Relaxed surfaces of Mn5SiB2 (I4/mcm)

Miller indices refer to the conventional cell with roughly a = 5.6 Å, c = 10.3 Å. A slab's termination, or an adsorbate's site, needn't be the most stable one. Unless it was free, the lattice is the bulk crystal's, which may come from another functional.

A (213) slab (24 B, 60 Mn and 12 Si atoms, net moment 137.1 μB), relaxed in r2SCAN with the first 35 atoms held:
96
Lattice="6.5287 0 0 2.3885 12.2569 0 0 0 25.9529" pbc="T T F"
Si 2.07 7.23 10.686
Mn 4.206 10.655 10.708
Mn 4.14 3.01 11.193
Mn 6.463 7.622 11.677
Si 8.599 11.047 11.699
B 4.769 8.947 11.912
Mn 4.886 0.752 12.002
Mn 1.817 3.438 12.046
Mn 5.652 4.828 12.04
B 5.334 12.052 11.966
Mn 4.14 6.827 12.206
Mn 1.006 0.644 12.409
B 2.946 1.602 12.445
Mn 2.628 8.826 12.371
Mn 6.463 10.215 12.365
B 3.511 4.706 12.499
Si 6.21 2.606 12.712
Mn 1.817 6.031 12.734
Mn 4.14 10.643 13.219
Mn 4.075 2.998 13.703
Si 6.21 6.423 13.725
B 2.381 4.324 13.938
B 2.946 7.428 13.992
Mn 4.886 8.386 14.028
Mn 3.264 0.204 14.067
Mn 8.346 11.072 14.072
Mn 1.752 2.203 14.232
Mn 6.769 4.202 14.397
Mn 4.075 5.591 14.392
Mn 7.535 8.277 14.436
B 1.123 0.082 14.526
B 2.946 9.235 14.472
Si 6.21 10.24 14.738
Mn 5.957 1.408 14.76
Mn 1.752 6.02 15.245
Mn 8.894 12.212 7.207
Mn 2.448 4.75 7.537
Si 4.552 8.057 7.58
Mn 6.479 3.855 7.83
Mn 1.537 1.808 7.944
Mn 4.237 0.372 8.02
B 7.16 5.929 7.982
B 7.71 9.063 8.039
Mn 3.122 9.876 8.122
Mn 2.303 7.296 8.239
Mn 4.92 5.818 8.281
B 7.718 10.783 8.337
B 5.879 1.713 8.394
Mn 5.814 9.884 8.465
Si 4.44 11.797 8.473
Mn 4.2 3.065 8.731
Mn 6.496 7.633 9.042
Si 2.051 3.445 9.631
Mn 8.864 12.24 9.637
B 4.793 1.32 9.89
B 5.333 4.429 9.94
Mn 7.259 5.373 10.036
Mn 4.202 8.063 10.02
Mn 7.991 9.441 10.091
Mn 6.53 11.456 10.194
Mn 2.631 1.183 10.305
Mn 6.468 2.615 10.313
Mn 3.398 5.25 10.411
B 5.321 6.239 10.409
B 5.891 9.311 10.496
Mn 4.063 10.617 15.737
Si 3.828 1.818 15.792
B 2.384 11.982 15.937
B 0.571 2.795 16.031
Mn 2.496 3.792 16.033
Mn 5.947 6.429 16.1
Mn 3.249 7.832 16.121
Mn 8.272 9.83 16.249
Mn 6.813 11.861 16.343
Mn 1.69 0.967 16.416
Mn 5.164 3.673 16.392
B 7.084 4.607 16.497
B 7.618 7.728 16.543
Si 3.855 5.603 16.835
Mn 5.957 9.1 16.963
Mn 5.918 1.41 17.398
Mn 1.69 5.972 17.7
Si 3.759 9.496 17.888
Mn 2.458 11.425 17.946
B 6.554 7.284 17.954
B 7.104 10.535 18.025
Mn 3.585 1.717 18.241
Mn 0.961 3.217 18.161
Mn 5.147 11.366 18.362
B 7.105 12.217 18.407
B 5.249 3.11 18.452
Mn 4.437 7.301 18.48
Mn 8.095 8.676 18.468
Mn 5.929 5.188 18.558
Si 1.33 0.968 18.855
Mn 3.438 4.287 18.909
